Relaxed point defects in FeBGa7As9O36 (C2)

Each is one defect in a periodic cell, named by the atoms that it adds and removes. Nearby atoms may have rearranged, and its site needn't be the most stable one. Unless it was free, the lattice is the bulk crystal's, which may come from another functional.

One O vacancy (As18B2Fe2Ga14O71, net moment 10 μB), relaxed in r2SCAN:
107
Lattice="8.6119 0 -0.0022 17.1814 0 -11.2953 17.2238 14.9313 -0.0044" pbc="T T T"
Ga 30.072 4.727 -11.297
O 39.846 13.901 -10.916
O 18.609 1.181 -10.784
B 25.546 6.901 -10.793
O 31.389 8.536 -10.767
O 22.824 3.689 -10.679
O 26.778 6.282 -10.673
O 35.725 11.131 -10.677
O 21.185 0.692 -10.111
O 29.431 5.831 -9.99
O 25.292 7.988 -9.985
O 33.768 13.261 -10.031
O 25.376 3.296 -9.857
O 29.648 10.681 -9.87
As 32.29 13.893 -9.581
As 19.721 1.323 -9.538
As 32.42 8.748 -9.482
As 23.876 3.872 -9.377
As 27.977 6.402 -9.421
As 28.184 11.341 -9.398
O 19.973 2.929 -9.058
O 32.824 10.321 -9.068
O 15.418 0.505 -9.009
O 24.069 5.503 -8.991
O 28.251 7.981 -8.971
O 37.023 12.959 -9.014
O 31.647 12.967 -8.321
O 19.078 0.617 -8.153
O 18.785 5.478 -8.145
O 23.225 8.033 -8.08
O 23.247 3.118 -8.013
O 27.513 10.624 -8.02
Ga 32.103 11.318 -7.66
Ga 19.197 3.765 -7.599
Ga 14.826 1.366 -7.517
Ga 23.437 6.329 -7.471
Ga 27.701 8.906 -7.477
Ga 27.774 13.832 -7.543
O 30.529 10.602 -7.055
O 13.205 0.703 -7.017
O 17.574 3.154 -7.001
O 21.829 5.642 -6.981
O 26.107 8.146 -7
O 26.148 13.217 -7.008
O 24.582 11.228 -6.176
O 15.923 1.216 -6.061
O 20.253 3.687 -6.094
O 20.24 8.717 -6.077
O 24.544 6.163 -6.027
O 28.818 13.696 -6.041
As 21.521 9.734 -5.662
As 25.847 12.227 -5.67
As 30.121 14.681 -5.663
As 17.202 2.226 -5.643
As 21.505 4.704 -5.612
As 17.228 7.171 -5.646
O 31.424 13.691 -5.288
O 9.867 1.218 -5.216
O 18.543 6.215 -5.246
O 22.751 8.67 -5.197
O 27.138 11.271 -5.186
O 14.185 3.736 -5.134
O 21.208 10.786 -4.396
O 12.611 0.747 -4.33
O 16.847 3.188 -4.305
O 21.208 5.713 -4.3
O 16.894 8.142 -4.311
O 25.491 13.202 -4.34
Ga 11.003 1.427 -3.795
Ga 19.649 6.537 -3.789
Ga 23.913 8.873 -3.812
Ga 23.874 13.832 -3.798
Ga 19.61 11.347 -3.657
Ga 15.256 3.813 -3.64
O 11.191 3.18 -3.32
O 24.131 10.605 -3.319
O 6.735 0.614 -3.17
O 19.784 8.232 -3.24
O 20.034 13.066 -3.069
O 15.684 5.49 -2.984
O 10.435 0.575 -2.289
O 10.385 5.589 -2.327
O 23.272 12.959 -2.314
O 14.468 2.926 -2.224
O 14.869 8.013 -2.234
O 18.878 10.512 -2.246
As 10.535 3.961 -1.979
As 18.763 8.793 -1.895
As 23.457 11.332 -1.949
As 6.11 1.314 -1.774
As 15.039 6.428 -1.753
As 19.387 13.938 -1.781
O 9.036 3.346 -1.518
O 21.972 10.686 -1.539
O 13.546 5.872 -1.275
O 17.887 13.336 -1.34
O 4.645 0.692 -1.199
O 11.547 3.702 -0.648
O 11.362 8.615 -0.606
O 15.9 11.114 -0.65
O 7.236 1.164 -0.538
O 16.145 6.334 -0.436
O 20.415 13.914 -0.419
Fe 8.649 2.25 -0.053
Fe 12.769 9.607 -0.112
Ga 17.25 12.198 -0.074
B 21.541 14.77 -0.017
